Relaxed structures: Pbca PdSe2(001) on P63/m LaBr3(10-11)

4 cells of PdSe2(001) on 2 of LaBr3(10-11), with [110] along [1-210]; the film is strained by +0.2% and −3.7% in the plane and +3.4% along its normal. The learned potential PET-MAD placed the film on the substrate, for up to three pairs of terminations. DFT then relaxed up to 6 Å on each side of the interface, with the rest of the substrate held and the rest of the film rigid, and the same atoms of each slab alone.

The interface (60 Br, 20 La, 48 Pd and 96 Se atoms), relaxed in r2SCAN+rVV10:
224
Lattice="7.973 0 0 0 16.5002 0 0 0 56" pbc="T T F"
Br 2.148 4.457 6.922
Br 6.135 12.707 6.922
Br 0.496 0.732 7.036
Br 4.482 8.982 7.036
Br 6.814 5.677 7.601
Br 2.827 13.927 7.601
La 4.009 6.221 8.441
La 0.023 14.471 8.441
La 0.025 3.104 8.888
La 4.012 11.354 8.888
Br 4.858 3.247 9.139
Br 0.872 11.497 9.139
Br 6.678 0.307 9.936
Br 2.692 8.557 9.936
Br 1.845 5.114 10.388
Br 5.831 13.364 10.388
Br 2.068 1.53 10.615
Br 6.054 9.78 10.615
Br 5.299 6.289 11.159
Br 1.312 14.539 11.159
Br 7.13 3.329 11.883
Br 3.144 11.579 11.883
La 3.988 3.618 12.087
La 0.001 11.868 12.087
La 0 0.472 12.708
La 3.987 8.722 12.708
Br 4.833 0.77 12.902
Br 0.847 9.02 12.902
Br 2.725 6.058 13.663
Br 6.712 14.308 13.663
Br 1.878 2.598 14.098
Br 5.865 10.848 14.098
Br 6.095 7.286 14.466
Br 2.108 15.536 14.466
Br 5.248 3.826 14.901
Br 1.261 12.076 14.901
Br 7.126 0.864 15.662
Br 3.139 9.114 15.662
La 3.987 1.163 15.857
La 0 9.413 15.857
La 3.987 6.251 16.486
La 0 14.501 16.486
Br 0.847 6.549 16.681
Br 4.833 14.799 16.681
Br 2.725 3.587 17.442
Br 6.712 11.837 17.442
Br 1.878 0.127 17.877
Br 5.865 8.377 17.877
Br 6.095 4.815 18.245
Br 2.108 13.065 18.245
Br 5.248 1.355 18.68
Br 1.261 9.605 18.68
Br 3.139 6.643 19.441
Br 7.126 14.893 19.441
La 0 6.941 19.636
La 3.987 15.192 19.636
La 3.997 3.793 20.266
La 7.967 12.051 20.271
Br 0.861 4.075 20.442
Br 4.823 12.332 20.462
Br 2.698 1.121 21.189
Br 6.661 9.371 21.201
Br 5.887 5.882 21.649
Br 1.89 14.153 21.703
Br 6.136 2.297 21.911
Br 2.123 10.559 21.959
Br 5.298 15.382 22.436
Br 1.315 7.137 22.453
Br 3.154 4.199 23.249
Br 7.087 12.457 23.225
La 7.958 4.338 23.37
La 3.937 12.617 23.438
La 3.97 1.21 23.938
La 7.912 9.496 23.939
Br 1.126 1.687 24.488
Br 5.066 9.998 24.588
Br 6.957 6.756 24.966
Br 3.219 15.002 25.177
Br 5.983 2.951 25.297
Br 1.789 11.386 25.342
Se 7.57 13.56 27.623
Se 0.451 0.308 27.695
Se 3.588 1.256 27.688
Se 0.532 8.546 27.748
Se 4.5 12.633 27.672
Se 4.433 4.418 27.845
Se 7.582 5.249 27.802
Se 3.59 9.389 27.773
Pd 1.55 14.716 28.411
Pd 5.558 14.686 28.443
Pd 5.552 10.575 28.505
Pd 1.556 2.309 28.553
Pd 5.533 2.332 28.606
Pd 1.545 6.448 28.585
Pd 5.568 6.421 28.583
Pd 1.591 10.574 28.558
Se 3.527 15.856 29.139
Se 6.636 0.212 29.237
Se 6.653 8.503 29.22
Se 7.525 11.762 29.205
Se 2.673 12.656 29.178
Se 2.608 4.367 29.349
Se 3.549 7.58 29.327
Se 7.525 3.445 29.373
Se 1.574 1.425 31.67
Se 4.67 2.324 31.69
Se 5.56 5.556 31.675
Se 0.681 6.456 31.696
Se 1.571 9.685 31.666
Se 4.671 10.579 31.686
Se 5.557 13.808 31.664
Se 0.688 14.7 31.684
Pd 3.589 0.283 32.442
Pd 7.575 0.287 32.439
Pd 3.589 4.412 32.439
Pd 7.575 4.408 32.442
Pd 3.589 8.533 32.442
Pd 7.575 8.537 32.439
Pd 3.589 12.662 32.439
Pd 7.575 12.658 32.442
Se 6.485 2.356 33.203
Se 1.615 3.244 33.218
Se 2.499 6.481 33.203
Se 5.601 7.369 33.218
Se 6.485 10.606 33.203
Se 1.615 11.495 33.218
Se 2.499 14.731 33.203
Se 5.601 15.62 33.218
Se 0.51 0.302 35.681
Se 3.611 1.191 35.663
Se 4.497 4.427 35.681
Se 7.598 5.316 35.663
Se 0.51 8.552 35.681
Se 3.611 9.441 35.663
Se 4.497 12.677 35.681
Se 7.598 13.566 35.663
Pd 1.598 2.352 36.444
Pd 5.584 2.356 36.446
Pd 1.597 6.481 36.446
Pd 5.585 6.477 36.444
Pd 1.598 10.602 36.444
Pd 5.584 10.606 36.446
Pd 1.597 14.731 36.446
Pd 5.585 14.727 36.444
Se 6.673 0.283 37.204
Se 7.562 3.519 37.225
Se 2.687 4.408 37.204
Se 3.575 7.644 37.225
Se 6.673 8.533 37.204
Se 7.562 11.769 37.225
Se 2.687 12.658 37.204
Se 3.575 15.894 37.225
Se 1.58 1.446 39.668
Se 4.675 2.339 39.69
Se 5.566 5.571 39.668
Se 0.688 6.464 39.69
Se 1.58 9.696 39.668
Se 4.675 10.589 39.69
Se 5.566 13.821 39.668
Se 0.688 14.714 39.69
Pd 7.575 0.287 40.448
Pd 3.589 4.412 40.448
Pd 7.575 8.537 40.448
Pd 3.589 12.662 40.448
Pd 3.589 0.283 40.451
Pd 7.575 4.408 40.451
Pd 3.589 8.533 40.451
Pd 7.575 12.658 40.451
Se 6.485 2.356 41.212
Se 1.615 3.244 41.228
Se 2.499 6.481 41.212
Se 5.601 7.369 41.228
Se 6.485 10.606 41.212
Se 1.615 11.495 41.228
Se 2.499 14.731 41.212
Se 5.601 15.62 41.228
Se 0.51 0.302 43.691
Se 3.611 1.191 43.673
Se 4.497 4.427 43.691
Se 7.598 5.316 43.673
Se 0.51 8.552 43.691
Se 3.611 9.441 43.673
Se 4.497 12.677 43.691
Se 7.598 13.566 43.673
Pd 1.598 2.352 44.454
Pd 5.584 2.356 44.456
Pd 1.597 6.481 44.456
Pd 5.585 6.477 44.454
Pd 1.598 10.602 44.454
Pd 5.584 10.606 44.456
Pd 1.597 14.731 44.456
Pd 5.585 14.727 44.454
Se 6.675 0.276 45.198
Se 7.56 3.509 45.215
Se 2.689 4.401 45.198
Se 3.574 7.634 45.215
Se 6.675 8.526 45.198
Se 7.56 11.759 45.215
Se 2.689 12.651 45.198
Se 3.574 15.884 45.215
Se 1.538 1.399 47.586
Se 4.641 2.294 47.592
Se 5.525 5.524 47.586
Se 0.654 6.419 47.592
Se 1.538 9.649 47.586
Se 4.641 10.544 47.592
Se 5.525 13.774 47.586
Se 0.654 14.669 47.592
Pd 3.561 0.219 48.29
Pd 7.513 0.252 48.295
Pd 7.547 4.344 48.29
Pd 3.526 4.377 48.295
Pd 3.561 8.469 48.29
Pd 7.513 8.502 48.295
Pd 3.526 12.627 48.295
Pd 7.547 12.595 48.29
Se 6.442 2.331 49.101
Se 1.585 3.211 49.122
Se 2.456 6.456 49.101
Se 5.571 7.336 49.122
Se 6.442 10.581 49.101
Se 1.585 11.461 49.122
Se 2.456 14.706 49.101
Se 5.571 15.586 49.122

The strained slab of Pbca PdSe2(001) alone (48 Pd and 96 Se atoms), relaxed in r2SCAN+rVV10:
144
Lattice="7.973 0 0 0 16.5002 0 0 0 34.56" pbc="T T F"
Se 0.489 0.269 6.598
Se 3.592 1.166 6.582
Se 4.476 4.394 6.598
Se 7.579 5.291 6.582
Se 0.489 8.519 6.598
Se 3.592 9.416 6.582
Se 4.476 12.644 6.598
Se 7.579 13.541 6.582
Pd 1.579 2.286 7.406
Pd 5.535 2.318 7.404
Pd 1.548 6.443 7.404
Pd 5.565 6.411 7.406
Pd 1.579 10.536 7.406
Pd 5.535 10.568 7.404
Pd 1.548 14.693 7.404
Pd 5.565 14.661 7.406
Se 6.64 0.228 8.105
Se 7.526 3.461 8.12
Se 2.653 4.353 8.105
Se 3.54 7.586 8.12
Se 6.64 8.478 8.105
Se 7.526 11.711 8.12
Se 2.653 12.603 8.105
Se 3.54 15.836 8.12
Se 1.588 1.435 10.509
Se 4.686 2.331 10.53
Se 5.574 5.56 10.509
Se 0.7 6.456 10.53
Se 1.588 9.685 10.509
Se 4.686 10.581 10.53
Se 5.574 13.81 10.509
Se 0.7 14.707 10.53
Pd 3.605 0.287 11.279
Pd 7.591 0.292 11.276
Pd 3.605 4.417 11.276
Pd 7.591 4.413 11.279
Pd 3.605 8.538 11.279
Pd 7.591 8.542 11.276
Pd 3.605 12.667 11.276
Pd 7.591 12.663 11.279
Se 6.501 2.361 12.04
Se 2.514 6.486 12.04
Se 6.501 10.611 12.04
Se 2.514 14.736 12.04
Se 1.631 3.249 12.056
Se 5.617 7.374 12.056
Se 1.631 11.499 12.056
Se 5.617 15.624 12.056
Se 0.526 0.306 14.518
Se 3.627 1.196 14.5
Se 4.513 4.431 14.518
Se 7.613 5.321 14.5
Se 0.526 8.556 14.518
Se 3.627 9.446 14.5
Se 4.513 12.681 14.518
Se 7.613 13.571 14.5
Pd 1.614 2.357 15.281
Pd 5.6 2.361 15.283
Pd 1.613 6.486 15.283
Pd 5.601 6.482 15.281
Pd 1.614 10.607 15.281
Pd 5.6 10.611 15.283
Pd 1.613 14.736 15.283
Pd 5.601 14.732 15.281
Se 6.689 0.287 16.041
Se 2.703 4.412 16.041
Se 6.689 8.537 16.041
Se 2.703 12.662 16.041
Se 7.578 3.524 16.062
Se 3.591 7.649 16.062
Se 7.578 11.774 16.062
Se 3.591 15.899 16.062
Se 1.595 1.45 18.506
Se 4.691 2.344 18.527
Se 5.582 5.575 18.506
Se 0.704 6.469 18.527
Se 1.595 9.7 18.506
Se 4.691 10.594 18.527
Se 5.582 13.825 18.506
Se 0.704 14.719 18.527
Pd 3.605 0.287 19.288
Pd 7.591 0.292 19.286
Pd 3.605 4.417 19.286
Pd 7.591 4.413 19.288
Pd 3.605 8.538 19.288
Pd 7.591 8.542 19.286
Pd 3.605 12.667 19.286
Pd 7.591 12.663 19.288
Se 6.501 2.361 20.049
Se 2.514 6.486 20.049
Se 6.501 10.611 20.049
Se 2.514 14.736 20.049
Se 1.631 3.249 20.065
Se 5.617 7.374 20.065
Se 1.631 11.499 20.065
Se 5.617 15.624 20.065
Se 0.526 0.306 22.528
Se 3.627 1.196 22.51
Se 4.513 4.431 22.528
Se 7.613 5.321 22.51
Se 0.526 8.556 22.528
Se 3.627 9.446 22.51
Se 4.513 12.681 22.528
Se 7.613 13.571 22.51
Pd 1.614 2.357 23.291
Pd 5.6 2.361 23.293
Pd 1.613 6.486 23.293
Pd 5.601 6.482 23.291
Pd 1.614 10.607 23.291
Pd 5.6 10.611 23.293
Pd 1.613 14.736 23.293
Pd 5.601 14.732 23.291
Se 6.691 0.281 24.035
Se 2.704 4.406 24.035
Se 6.691 8.531 24.035
Se 2.704 12.656 24.035
Se 7.576 3.514 24.052
Se 3.59 7.639 24.052
Se 7.576 11.764 24.052
Se 3.59 15.889 24.052
Se 1.554 1.403 26.423
Se 4.656 2.298 26.429
Se 5.541 5.528 26.423
Se 0.67 6.423 26.429
Se 1.554 9.653 26.423
Se 4.656 10.549 26.429
Se 5.541 13.778 26.423
Se 0.67 14.674 26.429
Pd 3.577 0.224 27.128
Pd 7.529 0.256 27.132
Pd 7.563 4.349 27.128
Pd 3.542 4.381 27.132
Pd 3.577 8.474 27.128
Pd 7.529 8.506 27.132
Pd 3.542 12.631 27.132
Pd 7.563 12.599 27.128
Se 6.458 2.336 27.939
Se 2.472 6.461 27.939
Se 6.458 10.586 27.939
Se 2.472 14.711 27.939
Se 1.6 3.215 27.959
Se 5.587 7.34 27.959
Se 1.6 11.466 27.959
Se 5.587 15.591 27.959
